Relaxed structures: Fm-3m ScB12(111) on Pnma SnS(100)

3 cells of ScB12(111) on 4 of SnS(100), with [11-2] along [001]; the film is strained by +1.0% and −2.3% in the plane and +0.1% along its normal. The learned potential PET-MAD placed the film on the substrate, for up to three pairs of terminations. DFT then relaxed up to 6 Å on each side of the interface, with the rest of the substrate held and the rest of the film rigid, and the same atoms of each slab alone.

The interface (108 B, 32 S, 9 Sc and 32 Sn atoms), relaxed in r2SCAN+rVV10:
181
Lattice="0 8.8518 0 -7.9245 -4.4259 0 0 0 48" pbc="T T F"
Sn -4.958 -0.457 7.352
Sn -0.996 -0.458 7.352
Sn -4.958 3.968 7.352
Sn -0.996 3.968 7.352
S -6.939 -2.191 7.716
S -6.939 2.235 7.716
S -2.977 2.235 7.716
S -2.977 6.661 7.716
S -4.96 0.009 9.916
S -0.998 0.009 9.916
S -4.96 4.435 9.916
S -0.998 4.435 9.916
Sn -6.944 -2.687 10.264
Sn -6.944 1.739 10.264
Sn -2.982 1.739 10.264
Sn -2.982 6.165 10.264
Sn -4.953 -1.656 12.963
Sn -4.953 2.77 12.963
Sn -0.991 2.769 12.963
Sn -0.991 7.195 12.963
S -6.934 0.069 13.309
S -2.972 0.069 13.309
S -6.934 4.495 13.309
S -2.972 4.495 13.309
S -4.953 -2.144 15.553
S -4.953 2.282 15.553
S -0.991 2.282 15.553
S -0.991 6.708 15.553
Sn -6.934 -3.869 15.899
Sn -6.934 0.557 15.899
Sn -2.972 0.557 15.899
Sn -2.972 4.983 15.899
Sn -4.953 -0.557 18.545
Sn -4.953 3.869 18.545
Sn -0.991 3.869 18.545
Sn -0.991 8.295 18.545
S -6.934 -2.282 18.891
S -6.934 2.144 18.891
S -2.972 2.144 18.891
S -2.972 6.569 18.891
S -4.953 -0.069 21.135
S -0.991 -0.069 21.135
S -4.953 4.356 21.135
S -0.991 4.356 21.135
Sn -6.934 -2.769 21.481
Sn -6.934 1.656 21.481
Sn -2.972 1.656 21.481
Sn -2.972 6.082 21.481
Sn -4.979 -1.355 24.167
Sn -4.893 2.704 24.22
S -2.976 4.372 24.215
Sn -1.023 7.426 24.179
S -7.028 0.255 24.396
Sn -1.099 2.724 24.443
S -6.845 4.564 24.377
S -2.985 0.317 25.02
S -5.627 -1.874 26.637
S -0.476 6.998 26.678
Sn -3.163 5.874 26.846
Sn -7.208 0.362 26.948
Sn -6.773 4.699 26.945
S -4.939 2.993 27.156
S -1.224 3.272 27.227
Sn -3 -0.001 27.65
B -5.513 2.215 28.87
B -0.655 2.447 28.893
B -7.632 -3.47 28.952
B -6.364 0.694 28.985
B -4.7 0.686 29.035
B -1.435 0.96 29.04
B -3.674 5.434 29.111
B -2.855 6.928 29.104
B -2.063 5.536 29.299
Sc -3.116 2.876 29.434
Sc -5.45 -1.591 29.504
Sc -0.42 7.433 29.527
B -5.608 3.312 30.158
B -6.587 4.793 30.198
B -4.79 4.859 30.241
B -7.254 0.149 30.369
B -0.622 3.371 30.36
B -2.711 -1.003 30.511
B -3.966 0.203 30.49
B -2.267 0.67 30.497
B -0.987 5.078 30.456
B -7.25 -1.445 31.535
B -6.465 -2.965 31.61
B -7.554 1.467 31.552
B -6.577 2.879 31.572
B -2.058 4.18 31.583
B -3.808 4.324 31.646
B -3.953 -1.458 31.67
B -1.26 -0.205 31.658
B -3.723 1.476 31.669
B -4.739 2.848 31.664
B -7.455 4.382 31.695
B -4.711 5.866 31.705
B -6.504 0.089 31.958
B -4.77 0.069 31.988
B -1.977 1.359 32.042
B -1.045 2.799 31.985
B -1.338 5.729 32.043
B -2.222 7.216 32.037
B -6.526 3.838 33.133
B -7.454 -0.711 33.186
B -3.803 -0.643 33.247
B -2.04 -0.421 33.249
B -4.711 3.863 33.152
B -1.283 4.028 33.196
B -5.633 5.394 33.182
B -0.146 5.357 33.232
B -3.098 0.958 33.281
Sc -5.624 1.367 33.923
Sc -0.342 1.367 33.923
Sc -2.983 5.793 33.923
B -6.497 -1.02 34.597
B -4.751 -1.011 34.587
B -7.393 3.415 34.587
B -3.856 3.406 34.597
B -2.11 3.415 34.587
B -1.214 7.832 34.597
B -5.609 -2.556 34.676
B -2.968 1.87 34.676
B -0.327 6.296 34.676
B -7.414 -1.673 35.948
B -3.847 -1.668 35.945
B -6.488 2.758 35.945
B -4.773 2.753 35.948
B -1.205 2.758 35.945
B -2.131 7.179 35.948
B -6.495 -3.135 36.114
B -6.544 -0.149 36.145
B -4.726 -0.137 36.123
B -1.261 -0.149 36.145
B -7.401 1.289 36.129
B -3.853 1.291 36.114
B -2.118 1.289 36.129
B -7.367 4.289 36.123
B -3.902 4.277 36.145
B -2.084 4.289 36.123
B -4.76 5.715 36.129
B -1.212 5.717 36.114
B -6.549 -1.965 37.446
B -3.908 2.46 37.446
B -1.266 6.886 37.446
B -4.722 -1.999 37.49
B -7.363 2.426 37.49
B -2.08 2.426 37.49
B -5.603 -0.52 37.58
B -2.961 3.906 37.58
B -0.32 8.332 37.58
Sc -3.012 -0.097 38.111
Sc -5.653 4.329 38.111
Sc -0.37 4.329 38.111
B -7.431 -2.445 38.792
B -4.789 1.981 38.792
B -2.148 6.407 38.792
B -6.514 1.997 38.927
B -1.231 1.997 38.927
B -3.873 6.423 38.927
B -5.553 0.438 38.973
B -0.27 0.438 38.973
B -2.911 4.864 38.973
B -6.795 -3.274 40.145
B -4.153 1.152 40.145
B -1.512 5.578 40.145
B -7.694 1.27 40.202
B -2.411 1.27 40.202
B -5.053 5.696 40.202
B -7.795 -1.625 40.27
B -6.787 -0.18 40.319
B -1.504 -0.18 40.319
B -5.153 2.801 40.27
B -4.146 4.246 40.319
B -2.512 7.227 40.27
B -4.182 -1.698 40.587
B -5.095 -0.237 40.576
B -6.823 2.728 40.587
B -1.54 2.728 40.587
B -7.736 4.189 40.576
B -2.453 4.189 40.576

The strained slab of Fm-3m ScB12(111) alone (108 B and 9 Sc atoms), relaxed in r2SCAN+rVV10:
117
Lattice="0 8.8518 0 -7.9245 -4.4259 0 0 0 25.6" pbc="T T F"
B -4.786 0.899 7.039
B -7.606 -3.696 7.105
B -1.255 0.91 7.07
B -6.382 1.094 7.111
B -0.307 2.211 7.095
B -2.392 5.383 7.115
B -3.049 6.851 7.093
B -5.369 2.362 7.159
B -3.994 5.582 7.151
Sc -2.917 2.826 7.63
Sc -5.631 -1.355 7.663
Sc -0.622 7.363 7.713
B -7.461 0.488 8.218
B -0.362 3.389 8.238
B -1.285 4.872 8.249
B -3.08 -1.023 8.404
B -2.18 0.45 8.364
B -3.899 0.511 8.389
B -5.342 3.443 8.402
B -6.657 4.574 8.36
B -5.02 5.126 8.392
B -6.434 -2.967 9.601
B -6.655 2.999 9.582
B -3.984 4.236 9.563
B -2.234 4.318 9.632
B -7.38 -1.547 9.66
B -4.856 -0.107 9.72
B -6.566 -0.011 9.711
B -7.493 1.514 9.654
B -1.247 2.885 9.742
B -1.281 -0.005 9.831
B -2.204 1.493 9.771
B -1.332 5.83 9.8
B -2.136 7.309 9.8
B -3.879 -1.561 9.906
B -7.505 4.465 9.861
B -4.007 1.393 9.96
B -4.917 2.829 9.967
B -4.716 5.824 9.951
B -7.457 -0.577 11.165
B -2.194 -0.555 11.238
B -3.986 -0.393 11.218
B -6.541 3.846 11.19
B -4.753 4.026 11.203
B -1.342 3.992 11.152
B -5.773 5.428 11.249
B -0.32 5.436 11.208
B -2.961 1.005 11.284
Sc -5.695 1.428 11.908
Sc -0.412 1.428 11.908
Sc -3.053 5.854 11.908
B -6.568 -0.959 12.583
B -4.822 -0.949 12.572
B -7.463 3.476 12.572
B -3.926 3.467 12.583
B -2.18 3.477 12.572
B -1.285 7.893 12.583
B -5.68 -2.494 12.662
B -3.038 1.931 12.662
B -0.397 6.357 12.662
B -7.484 -1.611 13.934
B -3.917 -1.607 13.93
B -6.559 2.819 13.93
B -4.843 2.815 13.934
B -1.276 2.819 13.93
B -2.201 7.24 13.934
B -6.565 -3.073 14.099
B -6.614 -0.088 14.13
B -4.796 -0.075 14.108
B -1.331 -0.088 14.13
B -7.472 1.351 14.114
B -3.924 1.353 14.099
B -2.189 1.351 14.114
B -3.973 4.338 14.13
B -7.438 4.351 14.108
B -2.155 4.351 14.108
B -4.83 5.777 14.114
B -1.282 5.779 14.099
B -6.62 -1.904 15.432
B -3.978 2.522 15.432
B -1.337 6.948 15.432
B -4.792 -1.938 15.476
B -7.434 2.488 15.476
B -2.151 2.488 15.476
B -5.673 -0.458 15.566
B -3.032 3.968 15.566
B -0.39 8.394 15.566
Sc -3.082 -0.035 16.097
Sc -5.724 4.39 16.097
Sc -0.441 4.39 16.097
B -7.501 -2.383 16.778
B -4.86 2.043 16.778
B -2.218 6.468 16.778
B -6.584 2.059 16.912
B -1.302 2.059 16.912
B -3.943 6.485 16.912
B -5.623 0.5 16.958
B -0.34 0.5 16.958
B -2.981 4.926 16.958
B -6.865 -3.212 18.13
B -4.224 1.214 18.13
B -1.582 5.64 18.13
B -7.764 1.331 18.187
B -2.482 1.331 18.187
B -5.123 5.757 18.187
B -7.865 -1.563 18.256
B -6.857 -0.118 18.305
B -1.575 -0.118 18.305
B -5.224 2.863 18.256
B -4.216 4.308 18.305
B -2.582 7.289 18.256
B -4.252 -1.636 18.572
B -5.165 -0.175 18.561
B -6.894 2.79 18.572
B -1.61 2.79 18.572
B -7.807 4.251 18.561
B -2.524 4.251 18.561

The interface (108 B, 32 S, 9 Sc and 32 Sn atoms), relaxed in r2SCAN+rVV10:
181
Lattice="0 8.8518 0 -7.9245 -4.4259 0 0 0 48" pbc="T T F"
Sn -4.958 -0.457 7.276
Sn -0.996 -0.458 7.276
Sn -4.958 3.968 7.276
Sn -0.996 3.968 7.276
S -6.939 -2.191 7.64
S -6.939 2.235 7.64
S -2.977 2.235 7.64
S -2.977 6.661 7.64
S -4.96 0.009 9.84
S -0.998 0.009 9.84
S -4.96 4.435 9.84
S -0.998 4.435 9.84
Sn -6.944 -2.687 10.188
Sn -6.944 1.739 10.188
Sn -2.982 1.739 10.188
Sn -2.982 6.165 10.188
Sn -4.953 -1.656 12.887
Sn -4.953 2.77 12.887
Sn -0.991 2.769 12.887
Sn -0.991 7.195 12.887
S -6.934 0.069 13.233
S -2.972 0.069 13.233
S -6.934 4.495 13.233
S -2.972 4.495 13.233
S -4.953 -2.144 15.477
S -4.953 2.282 15.477
S -0.991 2.282 15.477
S -0.991 6.708 15.477
Sn -6.934 -3.869 15.823
Sn -6.934 0.557 15.823
Sn -2.972 0.557 15.823
Sn -2.972 4.983 15.823
Sn -4.953 -0.557 18.468
Sn -4.953 3.869 18.468
Sn -0.991 3.869 18.468
Sn -0.991 8.295 18.468
S -6.934 -2.282 18.815
S -6.934 2.144 18.815
S -2.972 2.144 18.815
S -2.972 6.569 18.815
S -4.953 -0.069 21.059
S -0.991 -0.069 21.059
S -4.953 4.356 21.059
S -0.991 4.356 21.059
Sn -6.934 -2.769 21.405
Sn -6.934 1.656 21.405
Sn -2.972 1.656 21.405
Sn -2.972 6.082 21.405
Sn -0.889 2.82 24.017
Sn -4.817 -1.725 24.103
Sn -4.984 2.868 24.092
Sn -1.013 7.187 24.063
S -2.916 4.553 24.293
S -2.926 -0.028 24.486
S -6.709 0.051 24.621
S -7.032 4.507 24.617
S -1.051 2.626 26.562
S -0.998 6.53 26.587
S -4.855 -2.378 26.67
S -4.8 2.805 26.687
Sn -2.903 4.665 26.891
Sn -7.435 0.118 27.064
Sn -6.547 4.61 27.206
Sn -3.279 0.24 27.704
B -7.674 -4.144 29.222
B -6.764 0.277 29.233
B -2.405 4.697 29.224
B -1.475 0.248 29.287
B -5.037 0.278 29.337
B -4.184 4.727 29.375
B -1.504 3.263 29.541
B -7.723 -1.175 29.583
B -2.389 -1.158 29.616
B -6.737 3.255 29.617
B -5.009 3.3 29.647
B -4.914 -2.656 29.731
B -6.89 -2.647 29.717
B -4.144 -1.126 29.67
B -2.264 1.744 29.703
B -7.544 1.773 29.698
B -4.268 1.753 29.744
B -1.635 6.186 29.664
B -7.611 0.235 30.812
B -6.867 4.67 30.826
B -1.589 4.666 30.824
B -2.304 0.233 30.856
B -4.231 0.268 30.893
B -5.005 4.672 30.927
B -0.642 6.089 31.046
B -5.927 -2.757 31.099
B -3.242 1.657 31.101
Sc -5.902 2.105 31.704
Sc -0.662 2.111 31.702
Sc -3.29 6.516 31.671
B -6.8 -0.234 32.281
B -5.062 -0.22 32.309
B -1.508 -0.236 32.307
B -7.702 4.187 32.276
B -4.148 4.184 32.319
B -2.41 4.194 32.278
B -5.922 -1.76 32.418
B -3.25 2.655 32.42
B -0.632 7.074 32.4
B -7.72 -0.871 33.66
B -4.152 -0.866 33.656
B -2.437 -0.871 33.66
B -6.794 3.56 33.656
B -5.078 3.555 33.66
B -1.511 3.56 33.656
B -7.673 -3.76 33.835
B -6.801 -2.332 33.826
B -5.065 -2.334 33.841
B -5.032 0.666 33.835
B -7.707 2.091 33.841
B -4.159 2.094 33.826
B -2.424 2.091 33.841
B -2.39 5.092 33.835
B -1.518 6.519 33.826
B -6.849 0.653 33.856
B -1.566 0.653 33.856
B -4.208 5.079 33.856
B -6.846 -1.205 35.188
B -5.009 -1.207 35.197
B -7.651 3.219 35.197
B -4.205 3.221 35.188
B -2.368 3.219 35.197
B -1.563 7.647 35.188
B -5.924 0.26 35.281
B -0.641 0.26 35.281
B -3.282 4.686 35.281
Sc -3.288 0.694 35.911
Sc -5.93 5.12 35.911
Sc -0.647 5.12 35.911
B -7.693 -1.674 36.572
B -4.163 -1.678 36.58
B -5.922 1.221 36.634
B -0.639 1.221 36.634
B -6.804 2.747 36.58
B -1.521 2.748 36.58
B -5.052 2.751 36.572
B -3.28 5.647 36.634
B -2.41 7.177 36.572
B -6.786 -2.261 37.961
B -5.083 -2.261 37.962
B -7.724 2.165 37.962
B -4.144 2.165 37.961
B -2.442 2.165 37.962
B -1.503 6.591 37.961
B -7.703 -3.742 38.079
B -7.674 -0.739 38.069
B -4.195 -0.746 38.083
B -2.391 -0.739 38.069
B -6.807 0.689 38.07
B -5.061 0.684 38.079
B -1.524 0.689 38.07
B -6.837 3.68 38.083
B -5.032 3.687 38.069
B -1.554 3.68 38.083
B -4.166 5.114 38.07
B -2.42 5.11 38.079
B -7.693 -2.65 39.47
B -3.28 -1.186 39.527
B -6.813 1.785 39.464
B -5.051 1.776 39.47
B -1.53 1.785 39.464
B -5.922 3.24 39.527
B -0.639 3.24 39.527
B -4.172 6.21 39.464
B -2.41 6.202 39.47
Sc -5.943 -0.735 39.996
Sc -3.301 3.691 39.996
Sc -0.66 8.117 39.996
B -6.723 -3.148 40.717
B -3.27 -0.095 40.746
B -7.769 1.289 40.725
B -4.082 1.278 40.717
B -2.486 1.289 40.725
B -5.912 4.331 40.746
B -0.629 4.331 40.746
B -5.128 5.715 40.725
B -1.44 5.704 40.717

The strained slab of Fm-3m ScB12(111) alone (108 B and 9 Sc atoms), relaxed in r2SCAN+rVV10:
117
Lattice="0 8.8518 0 -7.9245 -4.4259 0 0 0 25.6" pbc="T T F"
B -5.286 -0.248 7.146
B -6.802 0.29 7.106
B -1.341 0.285 7.144
B -7.568 4.559 7.122
B -2.312 4.729 7.116
B -3.112 3.179 7.202
B -1.396 3.304 7.238
B -4.043 4.659 7.172
B -4.001 -1.206 7.272
B -4.947 -2.684 7.403
B -7.645 -1.235 7.367
B -2.376 -1.143 7.372
B -6.516 3.161 7.406
B -6.802 -2.729 7.51
B -7.51 1.753 7.49
B -2.083 1.767 7.48
B -1.534 6.19 7.497
B -4.825 3.211 7.566
B -4.248 0.167 8.592
B -2.362 0.397 8.576
B -3.555 1.793 8.596
B -7.589 0.175 8.719
B -6.773 4.664 8.699
B -1.478 4.651 8.719
B -4.936 4.621 8.759
B -5.823 -2.791 8.88
B -0.564 6.102 8.877
Sc -5.949 2.023 9.51
Sc -0.479 2.104 9.504
Sc -3.297 6.528 9.499
B -6.733 -0.279 10.122
B -4.997 -0.272 10.086
B -1.515 -0.176 10.075
B -3.318 2.611 10.145
B -2.358 4.12 10.087
B -7.681 4.191 10.089
B -4.082 4.201 10.143
B -5.846 -1.8 10.213
B -0.629 7.097 10.203
B -7.682 -0.891 11.457
B -4.115 -0.886 11.454
B -2.399 -0.891 11.457
B -6.756 3.54 11.454
B -5.04 3.535 11.457
B -1.473 3.54 11.454
B -7.635 -3.781 11.632
B -6.763 -2.353 11.623
B -5.028 -2.355 11.638
B -4.994 0.645 11.632
B -7.669 2.071 11.638
B -4.122 2.073 11.623
B -2.386 2.071 11.638
B -2.353 5.071 11.632
B -1.48 6.499 11.623
B -6.812 0.632 11.654
B -1.529 0.632 11.654
B -4.17 5.058 11.654
B -6.808 -1.225 12.985
B -4.972 -1.228 12.994
B -7.613 3.198 12.994
B -4.167 3.201 12.985
B -2.33 3.198 12.994
B -1.525 7.627 12.985
B -5.886 0.239 13.078
B -0.603 0.239 13.078
B -3.244 4.665 13.078
Sc -3.251 0.673 13.708
Sc -5.892 5.099 13.708
Sc -0.61 5.099 13.708
B -7.656 -1.695 14.369
B -4.125 -1.699 14.377
B -5.884 1.201 14.432
B -0.601 1.201 14.432
B -6.767 2.727 14.377
B -5.014 2.731 14.369
B -1.484 2.727 14.377
B -3.243 5.627 14.432
B -2.373 7.157 14.369
B -6.748 -2.282 15.758
B -5.045 -2.281 15.759
B -7.687 2.145 15.759
B -4.107 2.144 15.758
B -2.404 2.145 15.759
B -1.465 6.57 15.758
B -7.665 -3.763 15.877
B -7.636 -0.76 15.866
B -4.158 -0.766 15.881
B -2.353 -0.76 15.866
B -6.769 0.668 15.867
B -5.024 0.663 15.877
B -1.486 0.668 15.867
B -6.799 3.659 15.881
B -4.995 3.666 15.866
B -1.516 3.659 15.881
B -4.128 5.094 15.867
B -2.382 5.089 15.877
B -7.655 -2.67 17.267
B -3.243 -1.206 17.324
B -6.776 1.764 17.261
B -5.014 1.756 17.267
B -1.493 1.764 17.261
B -5.884 3.22 17.324
B -0.601 3.22 17.324
B -4.134 6.19 17.261
B -2.372 6.182 17.267
Sc -5.905 -0.755 17.794
Sc -3.264 3.671 17.794
Sc -0.622 8.097 17.794
B -6.685 -3.169 18.514
B -3.232 -0.116 18.544
B -7.731 1.269 18.522
B -4.044 1.257 18.514
B -2.448 1.268 18.522
B -5.874 4.31 18.544
B -0.591 4.31 18.544
B -5.09 5.694 18.522
B -1.402 5.683 18.514
